Relaxed surfaces of CuCa7Zn8O16 (Pmn21)

Miller indices refer to the conventional cell with roughly a = 6.3 Å, b = 21.4 Å, c = 5.6 Å. A slab's termination, or an adsorbate's site, needn't be the most stable one. Unless it was free, the lattice is the bulk crystal's, which may come from another functional.

A (120) slab (28 Ca, 4 Cu, 64 O and 32 Zn atoms), relaxed in PBEsol with the first 46 atoms held:
128
Lattice="5.5914 0 0 0 24.7696 0 0 0 25.8946" pbc="T T F"
Zn 0.893 7.546 10.944
Zn 0.746 19.829 10.995
Ca 0.731 22.902 11.01
O 1.429 0.4 11.486
O 1.317 12.778 11.455
O 0.635 3.346 11.585
O 3.428 3.266 11.632
O 3.41 15.63 11.644
O 0.626 15.737 11.581
O 4.113 6.221 11.669
O 4.225 18.629 11.69
Ca 3.495 8.494 12.198
Ca 3.522 20.906 12.181
Zn 3.542 23.978 12.194
Ca 2.106 5.123 12.339
Zn 3.689 11.499 12.258
Zn 2.104 2.041 12.351
Zn 2.104 14.392 12.37
Ca 2.112 17.499 12.362
O 2.062 10.445 12.678
O 1.39 7.406 12.836
O 1.428 19.777 12.844
O 2.218 22.752 12.916
O 5.014 22.643 12.978
O 4.223 0.849 13.05
O 4.186 13.219 13.059
O 4.858 10.181 13.217
Ca 4.908 3.126 13.533
Zn 4.9 6.233 13.525
Zn 4.9 18.585 13.544
Zn 0.893 9.127 13.637
Ca 4.902 15.502 13.556
Ca 0.699 12.132 13.697
Zn 0.746 21.417 13.7
Ca 0.727 24.489 13.713
O 1.429 1.996 14.205
O 1.317 14.404 14.226
O 3.422 4.889 14.314
O 0.615 4.995 14.251
O 3.431 17.28 14.31
O 0.632 17.36 14.263
O 4.113 7.848 14.439
O 4.225 20.225 14.409
Zn 3.542 0.796 14.9
Ca 3.527 22.493 14.885
Zn 3.689 13.08 14.951
O 4.366 10.516 7.686
O 1.586 19.515 7.678
O 4.36 22.558 7.718
O 4.816 7.421 7.885
Ca 0.65 21.506 8.18
Ca 5.029 24.553 8.222
Ca 0.441 9.269 8.324
Ca 5.075 12.442 8.263
Zn 4.873 2.862 8.425
Zn 4.933 15.504 8.474
Zn 0.482 18.365 8.458
O 0.743 1.826 8.798
Zn 5.461 5.959 8.754
O 4.213 4.497 8.943
O 3.577 14.234 8.878
O 0.751 14.343 8.861
O 4.536 17.298 8.866
O 1.411 23.559 8.875
O 3.552 1.586 8.981
O 1.345 11.291 9.065
Cu 3.718 7.943 9.241
Zn 3.262 10.421 9.181
Ca 3.241 19.429 9.28
Zn 3.343 22.49 9.298
Zn 2.126 0.434 9.52
Ca 2.179 3.462 9.637
Zn 2.22 13.003 9.599
Ca 2.177 15.903 9.716
O 1.168 5.73 10.122
O 2.284 8.823 10.091
O 5.009 20.832 10.076
O 1.476 18.058 10.21
O 2.216 21.182 10.245
O 3.933 11.91 10.341
O 5.054 8.764 10.388
O 4.251 23.991 10.381
Ca 4.962 1.442 10.906
Zn 4.878 4.614 10.927
Cu 1.39 10.817 10.938
Ca 4.92 13.912 10.934
Zn 5.008 17.091 10.917
Zn 2.213 3.534 14.978
Ca 2.124 6.714 14.96
Cu 4.186 9.809 14.957
Zn 2.083 16.011 14.968
Ca 2.167 19.183 14.989
O 2.258 11.861 15.507
O 1.455 21.405 15.514
O 1.137 8.716 15.554
O 5.011 24.213 15.649
O 4.271 2.567 15.685
O 5.079 11.803 15.804
O 3.964 14.896 15.773
O 2.214 24.563 15.819
Ca 4.972 4.723 16.179
Zn 5.015 7.623 16.296
Ca 4.974 17.164 16.257
Zn 4.922 20.192 16.375
Ca 0.445 1.197 16.615
Zn 0.547 22.905 16.596
Zn 0.466 10.205 16.713
Cu 0.922 12.683 16.654
O 4.141 9.335 16.83
O 0.756 19.04 16.914
O 1.741 3.327 17.029
O 3.547 6.282 17.034
O 0.782 6.391 17.017
O 1.417 16.128 16.952
O 4.206 21.836 17.02
Zn 2.665 14.667 17.14
O 3.539 18.799 17.097
Zn 3.278 2.26 17.437
Zn 2.137 5.121 17.42
Zn 2.077 17.764 17.47
Ca 2.279 8.184 17.631
Ca 3.236 11.356 17.571
Ca 2.234 20.842 17.672
Ca 3.445 23.889 17.715
O 2.02 13.204 18.01
O 4.382 1.111 18.217
O 1.57 10.11 18.208
O 1.565 22.837 18.176
